Relaxed structures from a DFT study of (benzene)(1,3-cyclohexadiene)ruthenium adsorbed on amorphous Al2O3 with 7.2 OH per nm²

They can include metastable forms and reference structures, such as a clean host or a free molecule. Learned potentials proposed many of the starting structures, and made any amorphous part.

A slab (Al36C12H28O61Ru), relaxed in r2SCAN+rVV10 with the first 52 atoms held:
138
Lattice="10.3634 0 0 -0.0736 10.699 0 0 0 33" pbc="T T F"
H 0.559 4.656 5
H 9.607 0.713 5.199
H 5.632 10.403 5.731
O 0.467 5.129 5.829
O 9.748 10.666 5.761
H 9.216 6.821 6.071
O 5.081 10.394 6.52
H 5.85 3.325 6.611
H 1.074 0.032 6.696
O 8.667 6.339 6.703
O 9.895 2.857 6.856
O 7.309 9.059 6.923
O 7.394 1.112 7.008
O 5.21 2.731 7.013
O 2.407 3.369 7.13
Al 9.449 4.684 7.081
Al 1.776 5.05 7.104
O 2.843 6.349 7.106
Al 8.641 10.293 7.097
O 1.708 0.529 7.281
Al 1.059 2.227 7.485
Al 5.694 1.061 7.626
O 7.882 4.029 7.639
O 9.609 8.793 7.656
Al 5.698 9.097 7.78
Al 8.473 2.212 7.85
Al 8.071 7.673 7.858
O 3.776 9.044 8.201
Al 3.864 3.176 8.336
O 0.419 4.942 8.326
O 9.387 0.712 8.424
Al 3.141 7.388 8.432
O 4.031 1.361 8.509
O 6.329 7.542 8.528
Al 2.936 10.63 8.5
O 5.972 10.427 8.972
Al 6.879 4.149 9.114
O 0.801 2.328 9.245
O 5.134 4.168 9.174
Al 10.305 8.272 9.16
O 1.593 7.613 9.329
O 9.011 7.104 9.36
O 7.605 2.534 9.503
O 2.728 4.054 9.619
Al 0.226 0.58 9.739
O 4.096 6.629 9.674
Al 0.954 4.024 9.782
O 1.936 10.629 9.955
O 7.274 5.504 10.122
Al 5.875 6.843 10.183
O 9.971 9.604 10.252
Al 4.009 4.947 10.604
Al 5.891 10.118 10.641
Al 8.895 5.934 10.704
O 10.055 4.542 10.957
Al 8.016 1.815 11.085
Al 1.981 7.268 11.084
O 9.745 1.332 11.206
O 6.372 8.444 11.194
O 4.387 10.519 11.495
O 6.896 0.548 11.572
O 2.473 5.651 11.566
O 5.231 5.973 11.624
O 4.516 3.569 11.746
O 0.253 7.409 11.656
Al 2.548 10.391 11.695
Al 10.088 9.114 11.899
O 2.717 8.531 12.075
O 7.642 3.133 12.17
O 2.3 1.424 12.316
O 8.604 5.912 12.518
O 0.865 10.223 12.543
Al 0.38 1.202 12.712
Al 3.494 2.584 12.799
Al 6.014 3.337 12.755
Al 9.658 4.341 12.813
Al 7.055 8.499 12.878
Al 5.331 0.224 13.042
O 8.806 8.604 12.962
Al 2.26 5.354 13.305
Al 5.116 6.142 13.328
O 0.305 2.906 13.354
O 5.077 1.91 13.451
O 0.541 5.502 13.539
Al 9.941 7.024 13.462
H 1.25 3.247 13.644
O 2.634 3.738 13.774
O 6.481 7.137 13.813
O 6.605 9.985 13.788
O 9.362 0.928 13.908
O 6.031 4.705 13.912
O 3.476 6.574 13.884
O 3.85 10.013 13.9
Al 2.823 8.347 13.954
Al 7.63 5.613 14.1
O 0.952 8.039 14.182
O 8.642 4.117 14.353
Al 8.023 10.655 14.664
Al 9.148 2.494 14.893
O 8.842 6.72 14.948
H 3.803 10.171 14.861
H 0.716 8.517 14.987
O 7.603 1.542 15.413
H 8.566 7.566 15.356
H 2.65 1.856 15.515
H 4.956 2.973 15.635
O 2.996 8.663 15.694
O 8.526 9.403 15.763
H 6.909 1.764 16.043
O 10.102 2.425 16.317
H 3.382 5.98 16.303
C 3.27 1.787 16.404
H 0.639 2.747 16.388
H 1.068 4.997 16.421
H 2.72 8.031 16.357
C 4.558 2.404 16.465
H 8.868 9.662 16.62
C 3.03 5.511 17.215
C 1.734 4.947 17.277
C 2.813 1.253 17.65
H 1.764 0.965 17.683
C 5.162 2.336 17.767
Ru 3.263 3.378 17.815
H 6.045 2.957 17.925
H 5.889 0.339 18.147
H 3.703 10.091 18.092
C 3.89 5.424 18.339
H 4.895 5.821 18.28
C 1.326 4.255 18.443
C 3.739 0.411 18.501
C 5.14 1.037 18.549
H 0.367 3.753 18.451
H 3.322 0.328 19.507
C 3.451 4.784 19.533
H 5.437 1.238 19.581
C 2.176 4.195 19.586
H 4.124 4.699 20.376
H 1.857 3.662 20.471

A slab (Al36C12H28O61Ru), relaxed in r2SCAN+rVV10 with the first 52 atoms held:
138
Lattice="10.3634 0 0 -0.0736 10.699 0 0 0 33" pbc="T T F"
H 0.559 4.656 5
H 9.607 0.713 5.199
H 5.632 10.403 5.731
O 0.467 5.129 5.829
O 9.748 10.666 5.761
H 9.216 6.821 6.071
O 5.081 10.394 6.52
H 5.85 3.325 6.611
H 1.074 0.032 6.696
O 8.667 6.339 6.703
O 9.895 2.857 6.856
O 7.309 9.059 6.923
O 7.394 1.112 7.008
O 5.21 2.731 7.013
O 2.407 3.369 7.13
Al 9.449 4.684 7.081
Al 1.776 5.05 7.104
O 2.843 6.349 7.106
Al 8.641 10.293 7.097
O 1.708 0.529 7.281
Al 1.059 2.227 7.485
Al 5.694 1.061 7.626
O 7.882 4.029 7.639
O 9.609 8.793 7.656
Al 5.698 9.097 7.78
Al 8.473 2.212 7.85
Al 8.071 7.673 7.858
O 3.776 9.044 8.201
Al 3.864 3.176 8.336
O 0.419 4.942 8.326
O 9.387 0.712 8.424
Al 3.141 7.388 8.432
O 4.031 1.361 8.509
O 6.329 7.542 8.528
Al 2.936 10.63 8.5
O 5.972 10.427 8.972
Al 6.879 4.149 9.114
O 0.801 2.328 9.245
O 5.134 4.168 9.174
Al 10.305 8.272 9.16
O 1.593 7.613 9.329
O 9.011 7.104 9.36
O 7.605 2.534 9.503
O 2.728 4.054 9.619
Al 0.226 0.58 9.739
O 4.096 6.629 9.674
Al 0.954 4.024 9.782
O 1.936 10.629 9.955
O 7.274 5.504 10.122
Al 5.875 6.843 10.183
O 9.971 9.604 10.252
Al 4.009 4.947 10.604
Al 5.889 10.122 10.643
Al 8.892 5.931 10.703
O 10.056 4.541 10.959
Al 8.014 1.816 11.086
Al 1.984 7.271 11.084
O 9.745 1.335 11.208
O 6.368 8.444 11.189
O 4.385 10.522 11.502
O 6.902 0.544 11.57
O 2.468 5.649 11.559
O 5.235 5.968 11.619
O 0.263 7.421 11.669
Al 2.544 10.391 11.698
O 4.509 3.573 11.761
Al 10.083 9.123 11.899
O 2.728 8.529 12.075
O 7.631 3.127 12.174
O 2.294 1.428 12.317
O 8.609 5.922 12.514
O 0.865 10.224 12.541
Al 0.378 1.202 12.715
Al 3.485 2.587 12.809
Al 6.008 3.332 12.772
Al 9.663 4.349 12.816
Al 7.054 8.499 12.869
O 8.804 8.614 12.964
Al 5.31 0.218 13.056
Al 2.26 5.351 13.297
Al 5.124 6.136 13.321
O 0.296 2.904 13.377
O 5.062 1.908 13.464
O 0.542 5.503 13.539
Al 9.954 7.035 13.465
H 1.246 3.245 13.668
O 2.621 3.735 13.787
O 6.484 7.137 13.805
O 6.587 9.977 13.782
O 9.36 0.922 13.911
O 6.033 4.707 13.92
O 3.486 6.552 13.87
O 3.821 10.012 13.911
Al 2.844 8.326 13.953
Al 7.634 5.624 14.095
O 0.978 8.037 14.189
O 8.64 4.13 14.344
Al 8.008 10.654 14.651
Al 9.126 2.501 14.877
O 8.847 6.735 14.946
H 3.784 10.186 14.869
H 0.835 8.336 15.096
O 7.548 1.561 15.338
H 8.56 7.58 15.349
H 2.227 1.266 15.466
H 4.682 1.752 15.736
O 3.041 8.549 15.705
O 8.459 9.418 15.786
H 4.008 4.783 15.955
H 6.953 1.729 16.071
H 1.516 4.782 16.211
H 3.031 7.784 16.281
C 2.754 1.094 16.402
O 9.959 2.438 16.37
H 0.505 2.693 16.538
C 4.164 1.305 16.582
H 8.911 9.674 16.591
H 5.206 10.163 16.844
C 3.565 4.631 16.93
C 2.155 4.607 17.07
C 4.988 0.351 17.426
H 0.972 0.727 17.625
C 2.054 0.783 17.603
H 5.918 0.852 17.724
Ru 3.026 2.672 17.795
H 5.478 4.404 17.942
C 4.401 4.401 18.059
C 1.578 4.314 18.33
H 0.501 4.25 18.426
H 3.908 9.568 18.655
C 4.128 10.643 18.677
C 2.9 0.721 18.753
C 3.832 4.092 19.308
C 2.413 4.02 19.431
H 4.79 0.126 19.579
H 2.396 0.677 19.716
H 4.463 3.865 20.155
H 1.973 3.725 20.375

A slab (Al36C12H28O61Ru), relaxed in r2SCAN+rVV10 with the first 52 atoms held:
138
Lattice="10.3634 0 0 -0.0736 10.699 0 0 0 33" pbc="T T F"
H 0.559 4.656 5
H 9.607 0.713 5.199
H 5.632 10.403 5.731
O 0.467 5.129 5.829
O 9.748 10.666 5.761
H 9.216 6.821 6.071
O 5.081 10.394 6.52
H 5.85 3.325 6.611
H 1.074 0.032 6.696
O 8.667 6.339 6.703
O 9.895 2.857 6.856
O 7.309 9.059 6.923
O 7.394 1.112 7.008
O 5.21 2.731 7.013
O 2.407 3.369 7.13
Al 9.449 4.684 7.081
Al 1.776 5.05 7.104
O 2.843 6.349 7.106
Al 8.641 10.293 7.097
O 1.708 0.529 7.281
Al 1.059 2.227 7.485
Al 5.694 1.061 7.626
O 7.882 4.029 7.639
O 9.609 8.793 7.656
Al 5.698 9.097 7.78
Al 8.473 2.212 7.85
Al 8.071 7.673 7.858
O 3.776 9.044 8.201
Al 3.864 3.176 8.336
O 0.419 4.942 8.326
O 9.387 0.712 8.424
Al 3.141 7.388 8.432
O 4.031 1.361 8.509
O 6.329 7.542 8.528
Al 2.936 10.63 8.5
O 5.972 10.427 8.972
Al 6.879 4.149 9.114
O 0.801 2.328 9.245
O 5.134 4.168 9.174
Al 10.305 8.272 9.16
O 1.593 7.613 9.329
O 9.011 7.104 9.36
O 7.605 2.534 9.503
O 2.728 4.054 9.619
Al 0.226 0.58 9.739
O 4.096 6.629 9.674
Al 0.954 4.024 9.782
O 1.936 10.629 9.955
O 7.274 5.504 10.122
Al 5.875 6.843 10.183
O 9.971 9.604 10.252
Al 4.009 4.947 10.604
Al 5.888 10.123 10.643
Al 8.894 5.934 10.701
O 10.05 4.541 10.951
Al 8.019 1.815 11.086
Al 1.984 7.264 11.082
O 9.746 1.328 11.213
O 6.37 8.45 11.198
O 4.388 10.528 11.504
O 6.894 0.552 11.574
O 2.472 5.645 11.566
O 5.233 5.971 11.618
O 0.258 7.41 11.656
Al 2.55 10.392 11.694
O 4.51 3.567 11.761
Al 10.092 9.116 11.898
O 2.726 8.528 12.066
O 7.644 3.131 12.173
O 2.309 1.423 12.334
O 8.604 5.915 12.514
O 0.872 10.222 12.535
Al 0.391 1.2 12.717
Al 3.495 2.588 12.83
Al 6.015 3.336 12.76
Al 9.649 4.34 12.806
Al 7.06 8.512 12.88
O 8.811 8.609 12.96
Al 5.336 0.224 13.052
O 0.302 2.911 13.34
Al 2.258 5.348 13.306
Al 5.125 6.147 13.319
O 5.081 1.913 13.479
O 0.537 5.495 13.531
Al 9.95 7.025 13.458
H 1.237 3.247 13.653
O 2.634 3.739 13.808
O 6.484 7.147 13.809
O 6.624 10.002 13.799
O 9.391 0.929 13.935
O 6.042 4.715 13.898
O 3.485 6.557 13.877
Al 2.836 8.328 13.942
O 3.866 9.979 13.908
Al 7.637 5.626 14.097
O 0.967 8.036 14.165
O 8.637 4.117 14.355
Al 8.053 10.648 14.685
Al 9.179 2.506 14.903
O 8.851 6.726 14.943
H 3.859 10.121 14.874
H 0.8 8.39 15.047
H 8.578 7.576 15.349
O 7.678 1.526 15.485
H 5.269 0.958 15.665
O 2.982 8.577 15.698
O 8.546 9.373 15.761
H 2.835 1.479 15.866
H 4.193 4.79 15.952
H 6.487 3.884 16.126
H 7.016 1.71 16.163
O 10.197 2.524 16.292
H 2.977 7.822 16.286
H 0.477 3.224 16.399
C 4.813 0.773 16.633
H 8.879 9.604 16.629
C 3.425 1.128 16.709
C 4.593 4.524 16.923
H 5.088 9.358 16.868
C 5.899 4 17.027
C 5.291 10.291 17.408
H 6.38 10.384 17.474
Ru 4.524 2.503 17.906
C 2.899 1.13 18.03
H 2.749 4.924 18.003
C 3.773 4.577 18.076
H 1.892 1.479 18.232
H 7.445 3.206 18.349
C 6.436 3.594 18.285
C 4.676 10.261 18.812
C 3.861 0.772 19.028
H 4.086 9.345 18.952
C 4.296 4.178 19.334
C 5.625 3.692 19.433
H 5.457 10.244 19.576
H 3.564 0.944 20.061
H 3.665 4.198 20.214
H 5.998 3.343 20.388

A slab (Al36C12H28O61Ru), relaxed in r2SCAN+rVV10 with the first 52 atoms held:
138
Lattice="10.3634 0 0 -0.0736 10.699 0 0 0 33" pbc="T T F"
H 0.559 4.656 5
H 9.607 0.713 5.199
H 5.632 10.403 5.731
O 0.467 5.129 5.829
O 9.748 10.666 5.761
H 9.216 6.821 6.071
O 5.081 10.394 6.52
H 5.85 3.325 6.611
H 1.074 0.032 6.696
O 8.667 6.339 6.703
O 9.895 2.857 6.856
O 7.309 9.059 6.923
O 7.394 1.112 7.008
O 5.21 2.731 7.013
O 2.407 3.369 7.13
Al 9.449 4.684 7.081
Al 1.776 5.05 7.104
O 2.843 6.349 7.106
Al 8.641 10.293 7.097
O 1.708 0.529 7.281
Al 1.059 2.227 7.485
Al 5.694 1.061 7.626
O 7.882 4.029 7.639
O 9.609 8.793 7.656
Al 5.698 9.097 7.78
Al 8.473 2.212 7.85
Al 8.071 7.673 7.858
O 3.776 9.044 8.201
Al 3.864 3.176 8.336
O 0.419 4.942 8.326
O 9.387 0.712 8.424
Al 3.141 7.388 8.432
O 4.031 1.361 8.509
O 6.329 7.542 8.528
Al 2.936 10.63 8.5
O 5.972 10.427 8.972
Al 6.879 4.149 9.114
O 0.801 2.328 9.245
O 5.134 4.168 9.174
Al 10.305 8.272 9.16
O 1.593 7.613 9.329
O 9.011 7.104 9.36
O 7.605 2.534 9.503
O 2.728 4.054 9.619
Al 0.226 0.58 9.739
O 4.096 6.629 9.674
Al 0.954 4.024 9.782
O 1.936 10.629 9.955
O 7.274 5.504 10.122
Al 5.875 6.843 10.183
O 9.971 9.604 10.252
Al 4.009 4.947 10.604
Al 5.887 10.123 10.642
Al 8.894 5.934 10.702
O 10.049 4.539 10.95
Al 8.018 1.817 11.086
Al 1.983 7.265 11.083
O 9.744 1.329 11.211
O 6.369 8.449 11.195
O 4.387 10.532 11.499
O 6.887 0.558 11.575
O 2.478 5.651 11.57
O 5.234 5.97 11.623
O 4.525 3.561 11.747
O 0.255 7.409 11.653
Al 2.549 10.393 11.69
Al 10.091 9.114 11.898
O 2.72 8.535 12.065
O 7.649 3.133 12.177
O 2.304 1.423 12.321
O 8.6 5.911 12.514
O 0.869 10.221 12.54
Al 0.387 1.199 12.715
Al 3.496 2.587 12.802
Al 6.018 3.337 12.764
Al 9.649 4.336 12.805
Al 7.057 8.501 12.877
Al 5.342 0.231 13.045
O 8.808 8.604 12.958
O 0.303 2.906 13.348
Al 2.26 5.359 13.314
Al 5.12 6.143 13.327
O 5.075 1.916 13.479
O 0.535 5.492 13.517
Al 9.945 7.018 13.455
H 1.242 3.248 13.645
O 2.64 3.74 13.776
O 6.483 7.14 13.812
O 6.619 9.99 13.787
O 9.382 0.926 13.927
O 6.035 4.708 13.917
O 3.484 6.581 13.879
Al 2.825 8.345 13.941
O 3.881 9.996 13.902
Al 7.634 5.617 14.102
O 0.962 8.022 14.165
O 8.646 4.119 14.359
Al 8.04 10.646 14.666
Al 9.169 2.502 14.898
O 8.848 6.723 14.943
H 3.859 10.087 14.873
H 0.8 8.375 15.049
O 7.613 1.54 15.408
H 8.572 7.569 15.354
H 4.855 2.892 15.712
O 2.945 8.688 15.684
H 2.554 1.946 15.78
O 8.503 9.397 15.78
H 1.548 4.947 15.873
H 6.999 1.723 16.122
O 10.135 2.426 16.31
H 2.845 7.993 16.336
H 3.75 6.093 16.411
H 0.416 3.083 16.584
H 8.946 9.643 16.593
C 3.117 2.06 16.698
C 4.422 2.599 16.66
C 1.767 5.19 16.911
C 3.037 5.807 17.176
H 0.297 6.663 17.444
H 10.059 5.023 17.473
C 0.565 5.635 17.727
H 1.492 1.323 17.939
C 2.498 1.719 17.936
C 5.095 2.879 17.878
H 6.066 3.363 17.87
Ru 3.126 3.862 17.981
C 3.347 5.89 18.567
H 4.308 6.256 18.913
C 3.198 1.953 19.137
C 4.491 2.535 19.117
C 0.89 5.546 19.221
C 2.369 5.287 19.422
H 0.327 4.73 19.683
H 0.591 6.464 19.746
H 4.994 2.765 20.047
H 2.721 1.746 20.086
H 2.669 5.145 20.459

A slab (Al36C12H28O61Ru), relaxed in r2SCAN+rVV10 with the first 52 atoms held:
138
Lattice="10.3634 0 0 -0.0736 10.699 0 0 0 33" pbc="T T F"
H 0.559 4.656 5
H 9.607 0.713 5.199
H 5.632 10.403 5.731
O 0.467 5.129 5.829
O 9.748 10.666 5.761
H 9.216 6.821 6.071
O 5.081 10.394 6.52
H 5.85 3.325 6.611
H 1.074 0.032 6.696
O 8.667 6.339 6.703
O 9.895 2.857 6.856
O 7.309 9.059 6.923
O 7.394 1.112 7.008
O 5.21 2.731 7.013
O 2.407 3.369 7.13
Al 9.449 4.684 7.081
Al 1.776 5.05 7.104
O 2.843 6.349 7.106
Al 8.641 10.293 7.097
O 1.708 0.529 7.281
Al 1.059 2.227 7.485
Al 5.694 1.061 7.626
O 7.882 4.029 7.639
O 9.609 8.793 7.656
Al 5.698 9.097 7.78
Al 8.473 2.212 7.85
Al 8.071 7.673 7.858
O 3.776 9.044 8.201
Al 3.864 3.176 8.336
O 0.419 4.942 8.326
O 9.387 0.712 8.424
Al 3.141 7.388 8.432
O 4.031 1.361 8.509
O 6.329 7.542 8.528
Al 2.936 10.63 8.5
O 5.972 10.427 8.972
Al 6.879 4.149 9.114
O 0.801 2.328 9.245
O 5.134 4.168 9.174
Al 10.305 8.272 9.16
O 1.593 7.613 9.329
O 9.011 7.104 9.36
O 7.605 2.534 9.503
O 2.728 4.054 9.619
Al 0.226 0.58 9.739
O 4.096 6.629 9.674
Al 0.954 4.024 9.782
O 1.936 10.629 9.955
O 7.274 5.504 10.122
Al 5.875 6.843 10.183
O 9.971 9.604 10.252
Al 4.009 4.947 10.604
Al 8.886 5.927 10.697
Al 5.911 10.134 10.658
O 10.054 4.546 10.955
Al 8.041 1.809 11.078
Al 1.986 7.268 11.083
O 9.774 1.343 11.208
O 6.357 8.434 11.187
O 7.011 0.491 11.535
O 2.458 5.642 11.555
O 5.235 5.958 11.611
O 4.403 10.515 11.551
O 0.276 7.447 11.692
Al 2.54 10.392 11.699
O 4.511 3.564 11.771
Al 10.064 9.142 11.897
O 2.742 8.528 12.068
O 7.636 3.105 12.183
O 2.295 1.424 12.319
O 8.614 5.931 12.506
O 0.867 10.215 12.549
Al 0.386 1.2 12.722
Al 3.478 2.589 12.818
Al 6.013 3.305 12.781
Al 9.667 4.358 12.812
Al 7.041 8.503 12.86
O 8.793 8.629 12.964
Al 5.202 0.172 13.157
Al 2.256 5.34 13.298
Al 5.131 6.114 13.313
O 0.29 2.907 13.364
O 5.045 1.887 13.481
O 0.54 5.51 13.539
Al 9.965 7.049 13.458
H 1.234 3.242 13.677
O 2.613 3.729 13.8
O 3.491 6.54 13.834
O 6.48 7.133 13.796
O 6.535 9.969 13.791
O 9.358 0.92 13.911
O 6.049 4.696 13.909
Al 2.843 8.311 13.918
O 3.685 10.031 13.979
Al 7.638 5.631 14.087
O 1.014 8.027 14.241
O 8.651 4.147 14.344
Al 7.981 10.664 14.629
Al 9.121 2.507 14.857
O 8.849 6.757 14.933
H 3.503 10.326 14.914
H 0.913 8.008 15.209
O 7.54 1.577 15.32
H 8.55 7.608 15.32
H 2.351 1.188 15.573
O 3.211 8.268 15.701
H 4.761 1.724 15.78
O 8.415 9.444 15.785
H 3.163 7.356 16.037
H 6.982 1.745 16.083
O 10.018 2.443 16.317
H 0.429 5.786 16.378
H 9.13 9.665 16.389
C 2.887 0.874 16.473
H 0.283 3.113 16.579
C 4.22 1.583 16.717
H 2.753 4.989 16.876
C 1.077 6.369 17.025
H 4.032 2.59 17.111
H 5.722 0.083 17.201
C 2.393 5.918 17.306
Ru 2.815 9.538 17.302
H 9.924 7.801 17.438
C 2.052 0.712 17.637
H 0.983 0.894 17.634
C 0.6 7.527 17.591
C 5.039 0.77 17.723
C 3.17 6.619 18.21
H 5.668 1.416 18.355
H 4.145 6.233 18.491
C 1.419 8.335 18.452
C 4.043 10.632 18.581
C 2.753 0.305 18.809
C 2.725 7.828 18.79
H 0.907 8.999 19.14
H 4.537 10.079 19.379
H 2.237 0.104 19.742
H 3.237 8.195 19.672
